Relaxed structures from a DFT study of the Co adatom on Si-terminated fluorite CoSi2(311)

They can include metastable forms and reference structures, such as a clean host or a free molecule. Learned potentials proposed many of the starting structures, and made any amorphous part.

The clean face (5 Co and 12 Si atoms), relaxed in r2SCAN with the first 7 atoms held:
17
Lattice="3.7587 0 0 1.8793 6.233 0 0 0 24" pbc="T T F"
Si 1.879 0.567 6.5
Si 1.879 5.1 7.301
Co 3.759 1.133 7.702
Si 3.759 3.4 8.103
Si 1.879 1.7 8.904
Co 1.879 3.966 9.305
Si 0 0 9.705
Si 3.759 4.535 10.492
Co 1.879 0.571 10.903
Si 1.879 2.84 11.312
Si 3.759 1.123 12.099
Co 3.759 3.416 12.507
Si 3.759 5.673 12.887
Si 1.879 4.008 13.743
Co 3.759 0.006 14.137
Si 3.759 2.247 14.41
Si 1.879 0.656 15.125

A slab (25 Co and 60 Si atoms), relaxed in r2SCAN with the first 35 atoms held:
85
Lattice="9.3966 -6.233 0 9.3966 6.233 0 0 0 24" pbc="T T F"
Si 1.879 0.567 6.5
Si 5.638 0.567 6.5
Si 9.397 0.567 6.5
Si 13.155 0.567 6.5
Si 16.914 0.567 6.5
Si 3.759 -1.133 7.301
Si 7.517 -1.133 7.301
Si 11.276 -1.133 7.301
Si 15.035 -1.133 7.301
Si 9.397 5.1 7.301
Co 9.397 -5.1 7.702
Co 3.759 1.133 7.702
Co 7.517 1.133 7.702
Co 11.276 1.133 7.702
Co 15.035 1.133 7.702
Si 5.638 -2.833 8.103
Si 9.397 -2.833 8.103
Si 13.155 -2.833 8.103
Si 7.517 3.4 8.103
Si 11.276 3.4 8.103
Si 7.517 -4.533 8.904
Si 11.276 -4.533 8.904
Si 5.638 1.7 8.904
Si 9.397 1.7 8.904
Si 13.155 1.7 8.904
Co 3.759 -2.267 9.305
Co 7.517 -2.267 9.305
Co 11.276 -2.267 9.305
Co 15.035 -2.267 9.305
Co 9.397 3.966 9.305
Si 0 0 9.705
Si 3.759 0 9.705
Si 7.517 0 9.705
Si 11.276 0 9.705
Si 15.035 0 9.705
Si 5.638 -1.694 10.497
Si 9.397 -1.694 10.497
Si 13.155 -1.694 10.497
Si 7.517 4.539 10.497
Si 11.276 4.539 10.497
Co 1.879 0.572 10.905
Co 5.638 0.572 10.905
Co 9.397 0.572 10.905
Co 13.155 0.572 10.905
Co 16.914 0.572 10.905
Si 7.517 -3.395 11.309
Si 11.276 -3.395 11.309
Si 5.638 2.838 11.309
Si 9.397 2.839 11.309
Si 13.155 2.838 11.309
Si 9.397 -5.104 12.104
Si 3.759 1.129 12.104
Si 7.517 1.129 12.104
Si 11.276 1.129 12.104
Si 15.035 1.129 12.104
Co 5.638 -2.817 12.51
Co 9.397 -2.817 12.51
Co 13.155 -2.817 12.51
Co 7.517 3.416 12.51
Co 11.276 3.416 12.51
Si 1.879 -0.56 12.887
Si 5.638 -0.56 12.887
Si 9.397 -0.56 12.887
Si 13.155 -0.56 12.887
Si 16.914 -0.56 12.887
Si 3.759 -2.219 13.746
Si 7.517 -2.219 13.746
Si 11.276 -2.219 13.746
Si 15.035 -2.219 13.746
Si 9.397 4.014 13.746
Co 9.397 -6.222 14.142
Co 3.759 0.011 14.142
Co 7.517 0.011 14.142
Co 11.276 0.011 14.142
Co 15.035 0.011 14.142
Si 9.397 -3.984 14.412
Si 3.759 2.249 14.412
Si 7.517 2.249 14.412
Si 11.276 2.249 14.412
Si 15.035 2.249 14.412
Si 1.879 0.647 15.131
Si 5.638 0.647 15.131
Si 9.397 0.647 15.131
Si 13.155 0.647 15.131
Si 16.914 0.647 15.131

A slab (26 Co and 60 Si atoms, net moment 0.2 μB), relaxed in r2SCAN with the first 35 atoms held:
86
Lattice="9.3966 -6.233 0 9.3966 6.233 0 0 0 24" pbc="T T F"
Si 1.879 0.567 6.5
Si 5.638 0.567 6.5
Si 9.397 0.567 6.5
Si 13.155 0.567 6.5
Si 16.914 0.567 6.5
Si 3.759 -1.133 7.301
Si 7.517 -1.133 7.301
Si 11.276 -1.133 7.301
Si 15.035 -1.133 7.301
Si 9.397 5.1 7.301
Co 9.397 -5.1 7.702
Co 3.759 1.133 7.702
Co 7.517 1.133 7.702
Co 11.276 1.133 7.702
Co 15.035 1.133 7.702
Si 5.638 -2.833 8.103
Si 9.397 -2.833 8.103
Si 13.155 -2.833 8.103
Si 7.517 3.4 8.103
Si 11.276 3.4 8.103
Si 7.517 -4.533 8.904
Si 11.276 -4.533 8.904
Si 5.638 1.7 8.904
Si 9.397 1.7 8.904
Si 13.155 1.7 8.904
Co 3.759 -2.267 9.305
Co 7.517 -2.267 9.305
Co 11.276 -2.267 9.305
Co 15.035 -2.267 9.305
Co 9.397 3.966 9.305
Si 0 0 9.705
Si 3.759 0 9.705
Si 7.517 0 9.705
Si 11.276 0 9.705
Si 15.035 0 9.705
Si 5.64 -1.698 10.497
Si 9.397 -1.702 10.513
Si 13.155 -1.702 10.513
Si 7.515 4.535 10.497
Si 11.276 4.528 10.482
Co 1.879 0.59 10.886
Co 5.636 0.575 10.903
Co 9.403 0.562 10.913
Co 13.149 0.562 10.913
Co 16.916 0.575 10.903
Si 7.527 -3.395 11.312
Si 11.276 -3.382 11.316
Si 5.629 2.838 11.312
Si 9.412 2.826 11.298
Si 13.14 2.827 11.298
Si 9.391 -5.098 12.103
Si 3.764 1.135 12.103
Si 7.515 1.114 12.107
Si 11.276 1.146 12.121
Si 15.037 1.114 12.107
Co 5.633 -2.84 12.5
Co 7.523 3.393 12.5
Co 11.276 3.42 12.505
Co 9.408 -2.818 12.558
Co 13.144 -2.818 12.557
Si 1.879 -0.521 12.788
Si 5.627 -0.574 12.872
Si 16.925 -0.575 12.872
Si 9.404 -0.548 12.909
Si 13.148 -0.549 12.909
Si 7.505 -2.239 13.742
Si 11.276 -2.15 13.747
Si 15.047 -2.24 13.743
Si 3.831 -2.261 13.765
Si 9.324 3.971 13.766
Co 3.741 -0.018 14.125
Co 7.492 -0.025 14.135
Co 15.06 -0.025 14.135
Co 9.414 6.215 14.125
Co 11.276 0.093 14.199
Si 9.436 -4.03 14.431
Si 3.719 2.204 14.431
Si 7.503 2.232 14.431
Si 15.05 2.232 14.431
Si 11.276 2.311 14.522
Co 11.276 4.561 14.722
Si 5.619 0.65 15.111
Si 9.343 0.648 15.136
Si 13.209 0.648 15.136
Si 16.933 0.649 15.111
Si 1.879 0.604 15.251

A slab (26 Co and 60 Si atoms), relaxed in r2SCAN with the first 35 atoms held:
86
Lattice="9.3966 -6.233 0 9.3966 6.233 0 0 0 24" pbc="T T F"
Si 1.879 0.567 6.5
Si 5.638 0.567 6.5
Si 9.397 0.567 6.5
Si 13.155 0.567 6.5
Si 16.914 0.567 6.5
Si 3.759 -1.133 7.301
Si 7.517 -1.133 7.301
Si 11.276 -1.133 7.301
Si 15.035 -1.133 7.301
Si 9.397 5.1 7.301
Co 9.397 -5.1 7.702
Co 3.759 1.133 7.702
Co 7.517 1.133 7.702
Co 11.276 1.133 7.702
Co 15.035 1.133 7.702
Si 5.638 -2.833 8.103
Si 9.397 -2.833 8.103
Si 13.155 -2.833 8.103
Si 7.517 3.4 8.103
Si 11.276 3.4 8.103
Si 7.517 -4.533 8.904
Si 11.276 -4.533 8.904
Si 5.638 1.7 8.904
Si 9.397 1.7 8.904
Si 13.155 1.7 8.904
Co 3.759 -2.267 9.305
Co 7.517 -2.267 9.305
Co 11.276 -2.267 9.305
Co 15.035 -2.267 9.305
Co 9.397 3.966 9.305
Si 0 0 9.705
Si 3.759 0 9.705
Si 7.517 0 9.705
Si 11.276 0 9.705
Si 15.035 0 9.705
Si 11.276 4.555 10.439
Si 5.64 -1.698 10.512
Si 9.401 -1.711 10.523
Si 13.151 -1.711 10.523
Si 7.516 4.535 10.512
Co 1.879 0.568 10.873
Co 5.636 0.574 10.907
Co 9.388 0.554 10.917
Co 13.164 0.554 10.917
Co 16.916 0.574 10.907
Si 7.539 -3.387 11.326
Si 11.276 -3.397 11.27
Si 5.616 2.846 11.326
Si 9.371 2.825 11.298
Si 13.181 2.825 11.298
Si 9.4 -5.107 12.092
Si 3.756 1.126 12.091
Si 7.506 1.126 12.113
Si 15.046 1.126 12.113
Si 11.276 1.154 12.095
Co 11.276 3.433 12.399
Co 9.473 -2.861 12.558
Co 13.079 -2.861 12.558
Co 5.648 -2.81 12.557
Co 7.508 3.423 12.557
Si 1.879 -0.568 12.846
Si 13.147 -0.55 12.916
Si 5.607 -0.546 12.892
Si 9.405 -0.55 12.916
Si 16.945 -0.546 12.892
Si 3.718 -2.207 13.709
Si 9.438 4.025 13.709
Si 7.544 -2.229 13.757
Si 15.008 -2.229 13.756
Si 11.276 -2.028 13.79
Co 11.276 -4.261 13.947
Co 9.459 -6.178 14.134
Co 7.5 -0.018 14.142
Co 15.052 -0.018 14.142
Co 3.697 0.055 14.133
Co 11.276 0.16 14.188
Si 7.534 2.211 14.419
Si 15.018 2.211 14.419
Si 11.276 2.384 14.392
Si 9.097 -3.966 14.524
Si 4.059 2.267 14.524
Si 5.627 0.501 15.194
Si 16.925 0.501 15.193
Si 9.367 0.646 15.157
Si 13.186 0.647 15.157
Si 1.88 0.034 15.389

A slab (26 Co and 60 Si atoms), relaxed in r2SCAN with the first 35 atoms held:
86
Lattice="9.3966 -6.233 0 9.3966 6.233 0 0 0 24" pbc="T T F"
Si 1.879 0.567 6.5
Si 5.638 0.567 6.5
Si 9.397 0.567 6.5
Si 13.155 0.567 6.5
Si 16.914 0.567 6.5
Si 3.759 -1.133 7.301
Si 7.517 -1.133 7.301
Si 11.276 -1.133 7.301
Si 15.035 -1.133 7.301
Si 9.397 5.1 7.301
Co 9.397 -5.1 7.702
Co 3.759 1.133 7.702
Co 7.517 1.133 7.702
Co 11.276 1.133 7.702
Co 15.035 1.133 7.702
Si 5.638 -2.833 8.103
Si 9.397 -2.833 8.103
Si 13.155 -2.833 8.103
Si 7.517 3.4 8.103
Si 11.276 3.4 8.103
Si 7.517 -4.533 8.904
Si 11.276 -4.533 8.904
Si 5.638 1.7 8.904
Si 9.397 1.7 8.904
Si 13.155 1.7 8.904
Co 3.759 -2.267 9.305
Co 7.517 -2.267 9.305
Co 11.276 -2.267 9.305
Co 15.035 -2.267 9.305
Co 9.397 3.966 9.305
Si 0 0 9.705
Si 3.759 0 9.705
Si 7.517 0 9.705
Si 11.276 0 9.705
Si 15.035 0 9.705
Si 13.155 -1.698 10.447
Si 5.638 -1.733 10.543
Si 9.398 -1.692 10.496
Si 7.516 4.541 10.496
Si 11.276 4.5 10.543
Co 1.87 0.531 10.908
Co 5.647 0.53 10.908
Co 9.411 0.577 10.917
Co 13.155 0.597 10.891
Co 16.9 0.577 10.917
Si 7.5 -3.389 11.319
Si 11.243 -3.43 11.265
Si 5.671 2.803 11.265
Si 9.414 2.844 11.319
Si 13.155 2.848 11.331
Si 9.385 -5.087 12.098
Si 3.759 1.127 12.098
Si 7.528 1.146 12.097
Si 11.293 1.093 12.131
Si 15.018 1.093 12.131
Co 13.155 -2.855 12.333
Co 9.382 -2.807 12.514
Co 7.531 3.426 12.514
Co 5.636 -2.849 12.634
Co 11.277 3.384 12.634
Si 13.155 -0.621 12.745
Si 9.418 -0.562 12.896
Si 16.893 -0.562 12.896
Si 1.877 -0.542 12.928
Si 5.64 -0.542 12.928
Si 11.367 -2.448 13.697
Si 14.944 -2.449 13.697
Si 3.759 -2.095 13.695
Si 7.536 -2.126 13.74
Si 9.378 4.107 13.74
Co 11.388 -0.188 14.138
Co 14.922 -0.188 14.139
Co 3.759 0.107 14.133
Co 9.413 -6.124 14.152
Co 7.5 0.109 14.152
Si 9.143 -3.928 14.459
Si 11.223 2.077 14.453
Si 15.088 2.077 14.453
Si 7.771 2.306 14.46
Co 13.155 -3.691 14.692
Si 1.936 1.228 14.859
Si 5.581 1.228 14.859
Si 13.155 -1.452 15.209
Si 9.472 0.504 15.155
Si 16.838 0.504 15.155
Si 13.155 0.915 15.456

A slab (26 Co and 60 Si atoms, net moment 1.2 μB), relaxed in r2SCAN with the first 35 atoms held:
86
Lattice="9.3966 -6.233 0 9.3966 6.233 0 0 0 24" pbc="T T F"
Si 1.879 0.567 6.5
Si 5.638 0.567 6.5
Si 9.397 0.567 6.5
Si 13.155 0.567 6.5
Si 16.914 0.567 6.5
Si 3.759 -1.133 7.301
Si 7.517 -1.133 7.301
Si 11.276 -1.133 7.301
Si 15.035 -1.133 7.301
Si 9.397 5.1 7.301
Co 9.397 -5.1 7.702
Co 3.759 1.133 7.702
Co 7.517 1.133 7.702
Co 11.276 1.133 7.702
Co 15.035 1.133 7.702
Si 5.638 -2.833 8.103
Si 9.397 -2.833 8.103
Si 13.155 -2.833 8.103
Si 7.517 3.4 8.103
Si 11.276 3.4 8.103
Si 7.517 -4.533 8.904
Si 11.276 -4.533 8.904
Si 5.638 1.7 8.904
Si 9.397 1.7 8.904
Si 13.155 1.7 8.904
Co 3.759 -2.267 9.305
Co 7.517 -2.267 9.305
Co 11.276 -2.267 9.305
Co 15.035 -2.267 9.305
Co 9.397 3.966 9.305
Si 0 0 9.705
Si 3.759 0 9.705
Si 7.517 0 9.705
Si 11.276 0 9.705
Si 15.035 0 9.705
Si 5.638 -1.691 10.492
Si 9.396 -1.699 10.5
Si 13.155 -1.687 10.481
Si 7.518 4.546 10.481
Si 11.276 4.534 10.501
Co 1.883 0.568 10.905
Co 5.638 0.573 10.91
Co 9.393 0.568 10.905
Co 13.156 0.576 10.91
Co 16.913 0.576 10.91
Si 7.521 -3.389 11.314
Si 11.27 -3.4 11.304
Si 5.638 2.839 11.309
Si 9.403 2.833 11.304
Si 13.152 2.844 11.314
Si 9.4 -5.107 12.106
Si 3.762 1.15 12.119
Si 11.272 1.126 12.106
Si 15.034 1.135 12.103
Si 7.514 1.15 12.119
Co 5.638 -2.805 12.503
Co 9.401 -2.822 12.518
Co 13.143 -2.804 12.477
Co 7.53 3.429 12.477
Co 11.272 3.411 12.519
Si 1.88 -0.565 12.884
Si 9.396 -0.565 12.884
Si 13.159 -0.555 12.899
Si 16.91 -0.555 12.899
Si 5.638 -0.55 12.898
Si 11.295 -2.219 13.743
Si 15.035 -2.177 13.663
Si 9.377 4.014 13.742
Si 3.758 -2.204 13.757
Si 7.518 -2.204 13.757
Co 9.404 -6.226 14.143
Co 3.761 0.032 14.142
Co 7.516 0.032 14.142
Co 11.269 0.008 14.143
Co 15.034 0.062 14.174
Si 9.393 -3.988 14.414
Si 11.279 2.245 14.414
Si 15.036 2.279 14.4
Si 3.744 2.322 14.478
Si 7.532 2.322 14.478
Si 13.136 0.624 15.149
Si 16.933 0.625 15.149
Si 1.885 0.658 15.109
Si 5.638 0.731 15.118
Si 9.391 0.657 15.109
Co 5.638 2.91 15.576

A slab (26 Co and 60 Si atoms, net moment 1.8 μB), relaxed in r2SCAN with the first 35 atoms held:
86
Lattice="9.3966 -6.233 0 9.3966 6.233 0 0 0 24" pbc="T T F"
Si 1.879 0.567 6.5
Si 5.638 0.567 6.5
Si 9.397 0.567 6.5
Si 13.155 0.567 6.5
Si 16.914 0.567 6.5
Si 3.759 -1.133 7.301
Si 7.517 -1.133 7.301
Si 11.276 -1.133 7.301
Si 15.035 -1.133 7.301
Si 9.397 5.1 7.301
Co 9.397 -5.1 7.702
Co 3.759 1.133 7.702
Co 7.517 1.133 7.702
Co 11.276 1.133 7.702
Co 15.035 1.133 7.702
Si 5.638 -2.833 8.103
Si 9.397 -2.833 8.103
Si 13.155 -2.833 8.103
Si 7.517 3.4 8.103
Si 11.276 3.4 8.103
Si 7.517 -4.533 8.904
Si 11.276 -4.533 8.904
Si 5.638 1.7 8.904
Si 9.397 1.7 8.904
Si 13.155 1.7 8.904
Co 3.759 -2.267 9.305
Co 7.517 -2.267 9.305
Co 11.276 -2.267 9.305
Co 15.035 -2.267 9.305
Co 9.397 3.966 9.305
Si 0 0 9.705
Si 3.759 0 9.705
Si 7.517 0 9.705
Si 11.276 0 9.705
Si 15.035 0 9.705
Si 5.639 -1.713 10.505
Si 9.398 -1.696 10.488
Si 13.155 -1.72 10.521
Si 7.514 4.539 10.493
Si 11.274 4.553 10.473
Co 1.88 0.576 10.894
Co 5.636 0.559 10.894
Co 9.393 0.571 10.907
Co 13.157 0.561 10.909
Co 16.924 0.571 10.909
Si 7.522 -3.398 11.312
Si 11.263 -3.392 11.304
Si 5.635 2.831 11.314
Si 9.383 2.84 11.305
Si 13.158 2.83 11.311
Si 9.412 -5.08 12.127
Si 3.759 1.13 12.136
Si 7.508 1.145 12.099
Si 11.274 1.149 12.084
Si 15.041 1.091 12.11
Co 5.646 -2.855 12.535
Co 9.389 -2.798 12.504
Co 13.144 -2.835 12.506
Co 7.516 3.431 12.505
Co 11.26 3.437 12.473
Si 1.89 -0.552 12.87
Si 5.639 -0.59 12.858
Si 13.143 -0.564 12.902
Si 16.935 -0.559 12.894
Si 9.382 -0.544 12.902
Si 3.74 -2.233 13.746
Si 7.532 -2.192 13.741
Si 11.304 -2.181 13.684
Si 9.407 4.065 13.732
Si 14.971 -2.326 13.827
Co 15.051 -0.058 14.139
Co 3.798 -0.037 14.115
Co 7.445 0.054 14.14
Co 11.26 0.105 14.141
Co 9.434 -6.161 14.174
Si 15.031 2.185 14.408
Si 7.636 2.301 14.426
Si 11.274 2.303 14.386
Si 9.328 -3.882 14.513
Co 3.685 2.352 14.636
Si 5.567 1.062 14.908
Si 9.36 0.595 15.138
Si 13.179 0.629 15.128
Si 16.916 0.611 15.131
Si 1.962 0.716 15.052
Si 11.188 -3.196 15.869

A slab (26 Co and 60 Si atoms), relaxed in r2SCAN with the first 35 atoms held:
86
Lattice="9.3966 -6.233 0 9.3966 6.233 0 0 0 24" pbc="T T F"
Si 1.879 0.567 6.5
Si 5.638 0.567 6.5
Si 9.397 0.567 6.5
Si 13.155 0.567 6.5
Si 16.914 0.567 6.5
Si 3.759 -1.133 7.301
Si 7.517 -1.133 7.301
Si 11.276 -1.133 7.301
Si 15.035 -1.133 7.301
Si 9.397 5.1 7.301
Co 9.397 -5.1 7.702
Co 3.759 1.133 7.702
Co 7.517 1.133 7.702
Co 11.276 1.133 7.702
Co 15.035 1.133 7.702
Si 5.638 -2.833 8.103
Si 9.397 -2.833 8.103
Si 13.155 -2.833 8.103
Si 7.517 3.4 8.103
Si 11.276 3.4 8.103
Si 7.517 -4.533 8.904
Si 11.276 -4.533 8.904
Si 5.638 1.7 8.904
Si 9.397 1.7 8.904
Si 13.155 1.7 8.904
Co 3.759 -2.267 9.305
Co 7.517 -2.267 9.305
Co 11.276 -2.267 9.305
Co 15.035 -2.267 9.305
Co 9.397 3.966 9.305
Si 0 0 9.705
Si 3.759 0 9.705
Si 7.517 0 9.705
Si 11.276 0 9.705
Si 15.035 0 9.705
Si 5.638 -1.635 10.435
Si 9.402 -1.709 10.513
Si 13.145 -1.711 10.511
Si 7.528 4.522 10.511
Si 11.271 4.524 10.513
Co 13.148 0.539 10.919
Co 16.921 0.539 10.919
Co 1.862 0.559 10.897
Co 5.638 0.62 10.942
Co 9.414 0.559 10.897
Si 7.557 -3.427 11.289
Si 11.28 -3.393 11.324
Si 9.392 2.84 11.324
Si 13.115 2.806 11.289
Si 5.638 2.894 11.254
Si 9.409 -5.127 12.121
Si 3.692 1.129 12.052
Si 7.584 1.129 12.052
Si 11.264 1.106 12.121
Si 15.035 1.129 12.089
Co 5.638 -2.849 12.319
Co 9.399 -2.843 12.548
Co 11.273 3.39 12.548
Co 13.193 -2.844 12.555
Co 7.479 3.389 12.555
Si 5.638 -0.654 12.888
Si 1.93 -0.58 12.884
Si 9.346 -0.58 12.884
Si 13.156 -0.54 12.935
Si 16.913 -0.54 12.936
Co 5.638 1.753 13.317
Si 3.807 -2.244 13.706
Si 7.469 -2.245 13.706
Si 15.034 -2.007 13.671
Si 11.297 -2.268 13.765
Si 9.377 3.966 13.766
Co 3.827 0.033 14.044
Co 7.449 0.033 14.044
Co 11.235 -0.057 14.132
Co 9.437 6.177 14.132
Co 15.035 0.242 14.212
Si 9.472 -4.036 14.447
Si 11.2 2.196 14.446
Si 15.034 2.451 14.379
Si 3.616 2.227 14.558
Si 7.659 2.227 14.559
Si 13.075 0.712 15.13
Si 16.994 0.712 15.13
Si 1.938 0.469 15.156
Si 9.338 0.469 15.155
Si 5.638 2.894 15.608

A slab (26 Co and 60 Si atoms), relaxed in r2SCAN with the first 35 atoms held:
86
Lattice="9.3966 -6.233 0 9.3966 6.233 0 0 0 24" pbc="T T F"
Si 1.879 0.567 6.5
Si 5.638 0.567 6.5
Si 9.397 0.567 6.5
Si 13.155 0.567 6.5
Si 16.914 0.567 6.5
Si 3.759 -1.133 7.301
Si 7.517 -1.133 7.301
Si 11.276 -1.133 7.301
Si 15.035 -1.133 7.301
Si 9.397 5.1 7.301
Co 9.397 -5.1 7.702
Co 3.759 1.133 7.702
Co 7.517 1.133 7.702
Co 11.276 1.133 7.702
Co 15.035 1.133 7.702
Si 5.638 -2.833 8.103
Si 9.397 -2.833 8.103
Si 13.155 -2.833 8.103
Si 7.517 3.4 8.103
Si 11.276 3.4 8.103
Si 7.517 -4.533 8.904
Si 11.276 -4.533 8.904
Si 5.638 1.7 8.904
Si 9.397 1.7 8.904
Si 13.155 1.7 8.904
Co 3.759 -2.267 9.305
Co 7.517 -2.267 9.305
Co 11.276 -2.267 9.305
Co 15.035 -2.267 9.305
Co 9.397 3.966 9.305
Si 0 0 9.705
Si 3.759 0 9.705
Si 7.517 0 9.705
Si 11.276 0 9.705
Si 15.035 0 9.705
Si 5.644 -1.702 10.486
Si 9.398 -1.7 10.509
Si 13.154 -1.709 10.518
Si 11.28 4.532 10.483
Si 7.51 4.551 10.455
Co 1.877 0.593 10.88
Co 5.62 0.554 10.924
Co 9.398 0.563 10.924
Co 13.152 0.56 10.919
Co 16.931 0.576 10.917
Si 7.525 -3.385 11.307
Si 11.278 -3.37 11.317
Si 5.621 2.826 11.292
Si 9.407 2.814 11.286
Si 13.171 2.822 11.292
Si 9.409 -5.104 12.128
Si 3.745 1.096 12.142
Si 11.275 1.124 12.126
Si 15.046 1.133 12.107
Si 7.502 1.15 12.127
Co 7.486 3.428 12.424
Co 5.655 -2.811 12.496
Co 9.389 -2.815 12.533
Co 11.312 3.438 12.549
Co 13.172 -2.858 12.55
Si 1.88 -0.528 12.763
Si 5.584 -0.556 12.914
Si 9.375 -0.553 12.933
Si 13.183 -0.587 12.907
Si 16.951 -0.548 12.888
Si 9.319 4.01 13.509
Si 3.832 -2.307 13.709
Si 11.279 -2.258 13.823
Si 15.073 -2.252 13.776
Si 7.516 -2.208 13.792
Co 0.157 -0.032 14.226
Co 11.28 -0.007 14.155
Co 15.105 0.022 14.159
Co 7.463 0.083 14.179
Co 3.565 -0.1 14.276
Si 9.431 -3.999 14.41
Si 3.7 2.185 14.413
Si 15.118 2.252 14.417
Si 11.397 2.217 14.488
Si 7.529 2.391 14.517
Si 5.544 0.542 15.142
Si 13.192 0.557 15.146
Si 9.395 0.799 15.105
Si 11.23 4.733 15.138
Si 17.008 0.497 15.163
Co 9.597 3.077 15.442

A slab (26 Co and 60 Si atoms), relaxed in r2SCAN with the first 35 atoms held:
86
Lattice="9.3966 -6.233 0 9.3966 6.233 0 0 0 24" pbc="T T F"
Si 1.879 0.567 6.5
Si 5.638 0.567 6.5
Si 9.397 0.567 6.5
Si 13.155 0.567 6.5
Si 16.914 0.567 6.5
Si 3.759 -1.133 7.301
Si 7.517 -1.133 7.301
Si 11.276 -1.133 7.301
Si 15.035 -1.133 7.301
Si 9.397 5.1 7.301
Co 9.397 -5.1 7.702
Co 3.759 1.133 7.702
Co 7.517 1.133 7.702
Co 11.276 1.133 7.702
Co 15.035 1.133 7.702
Si 5.638 -2.833 8.103
Si 9.397 -2.833 8.103
Si 13.155 -2.833 8.103
Si 7.517 3.4 8.103
Si 11.276 3.4 8.103
Si 7.517 -4.533 8.904
Si 11.276 -4.533 8.904
Si 5.638 1.7 8.904
Si 9.397 1.7 8.904
Si 13.155 1.7 8.904
Co 3.759 -2.267 9.305
Co 7.517 -2.267 9.305
Co 11.276 -2.267 9.305
Co 15.035 -2.267 9.305
Co 9.397 3.966 9.305
Si 0 0 9.705
Si 3.759 0 9.705
Si 7.517 0 9.705
Si 11.276 0 9.705
Si 15.035 0 9.705
Si 5.638 -1.677 10.438
Si 9.398 -1.697 10.512
Si 13.16 -1.711 10.524
Si 7.513 4.522 10.524
Si 11.274 4.535 10.512
Co 1.881 0.574 10.908
Co 5.638 0.568 10.873
Co 9.395 0.574 10.908
Co 13.146 0.555 10.917
Co 16.923 0.554 10.917
Si 7.544 -3.408 11.298
Si 11.298 -3.387 11.326
Si 5.638 2.836 11.27
Si 9.375 2.846 11.326
Si 13.129 2.826 11.298
Si 9.408 -5.106 12.113
Si 3.762 1.126 12.092
Si 7.514 1.126 12.092
Si 11.265 1.127 12.113
Si 15.035 1.155 12.095
Co 5.638 -2.8 12.398
Co 13.232 -2.861 12.559
Co 9.406 -2.809 12.557
Co 7.441 3.372 12.559
Co 11.266 3.424 12.558
Si 5.638 -0.567 12.847
Si 1.91 -0.545 12.893
Si 9.365 -0.545 12.893
Si 13.164 -0.55 12.916
Si 16.905 -0.55 12.916
Si 3.801 -2.207 13.708
Si 7.476 -2.207 13.708
Si 11.303 -2.228 13.755
Si 15.034 -2.028 13.792
Si 9.37 4.005 13.755
Co 5.638 1.973 13.952
Co 11.259 -0.018 14.141
Co 3.821 0.056 14.133
Co 7.455 0.056 14.134
Co 9.413 6.216 14.142
Co 15.034 0.16 14.187
Si 9.378 -4.021 14.42
Si 11.293 2.212 14.42
Si 15.035 2.385 14.391
Si 3.459 2.269 14.527
Si 7.817 2.269 14.527
Si 1.89 0.503 15.193
Si 9.386 0.504 15.192
Si 13.126 0.65 15.156
Si 16.943 0.648 15.156
Si 5.638 0.034 15.389

A slab (26 Co and 60 Si atoms, net moment 2.3 μB), relaxed in r2SCAN with the first 35 atoms held:
86
Lattice="9.3966 -6.233 0 9.3966 6.233 0 0 0 24" pbc="T T F"
Si 1.879 0.567 6.5
Si 5.638 0.567 6.5
Si 9.397 0.567 6.5
Si 13.155 0.567 6.5
Si 16.914 0.567 6.5
Si 3.759 -1.133 7.301
Si 7.517 -1.133 7.301
Si 11.276 -1.133 7.301
Si 15.035 -1.133 7.301
Si 9.397 5.1 7.301
Co 9.397 -5.1 7.702
Co 3.759 1.133 7.702
Co 7.517 1.133 7.702
Co 11.276 1.133 7.702
Co 15.035 1.133 7.702
Si 5.638 -2.833 8.103
Si 9.397 -2.833 8.103
Si 13.155 -2.833 8.103
Si 7.517 3.4 8.103
Si 11.276 3.4 8.103
Si 7.517 -4.533 8.904
Si 11.276 -4.533 8.904
Si 5.638 1.7 8.904
Si 9.397 1.7 8.904
Si 13.155 1.7 8.904
Co 3.759 -2.267 9.305
Co 7.517 -2.267 9.305
Co 11.276 -2.267 9.305
Co 15.035 -2.267 9.305
Co 9.397 3.966 9.305
Si 0 0 9.705
Si 3.759 0 9.705
Si 7.517 0 9.705
Si 11.276 0 9.705
Si 15.035 0 9.705
Si 5.641 -1.702 10.509
Si 9.393 -1.692 10.491
Si 13.159 -1.691 10.491
Si 7.514 4.531 10.509
Si 11.276 4.572 10.455
Co 1.879 0.588 10.894
Co 5.636 0.569 10.903
Co 9.393 0.568 10.911
Co 13.159 0.568 10.911
Co 16.916 0.569 10.903
Si 7.518 -3.393 11.316
Si 11.276 -3.387 11.32
Si 5.637 2.84 11.316
Si 9.38 2.835 11.303
Si 13.171 2.835 11.303
Si 9.403 -5.082 12.091
Si 7.506 1.114 12.111
Si 15.045 1.114 12.11
Si 3.752 1.152 12.091
Si 11.276 1.161 12.089
Co 11.276 3.437 12.405
Co 5.638 -2.831 12.542
Co 9.397 -2.792 12.509
Co 13.155 -2.792 12.508
Co 7.517 3.402 12.543
Si 5.612 -0.565 12.882
Si 16.94 -0.565 12.883
Si 1.879 -0.547 12.905
Si 9.407 -0.533 12.916
Si 13.145 -0.533 12.916
Si 3.72 -2.218 13.739
Si 11.276 -2.123 13.684
Si 9.435 4.014 13.739
Si 7.533 -2.237 13.768
Si 15.019 -2.235 13.768
Co 9.415 -6.21 14.115
Co 3.74 0.024 14.115
Co 7.493 -0.023 14.142
Co 15.059 -0.022 14.142
Co 11.276 0.173 14.178
Si 9.405 -3.961 14.427
Si 7.49 2.221 14.425
Si 15.062 2.222 14.424
Si 3.749 2.273 14.426
Si 11.276 2.391 14.393
Si 5.607 0.599 15.125
Si 16.945 0.598 15.127
Si 9.35 0.684 15.133
Si 13.202 0.684 15.133
Co 1.879 0.759 15.243
Si 11.276 -3.246 15.862
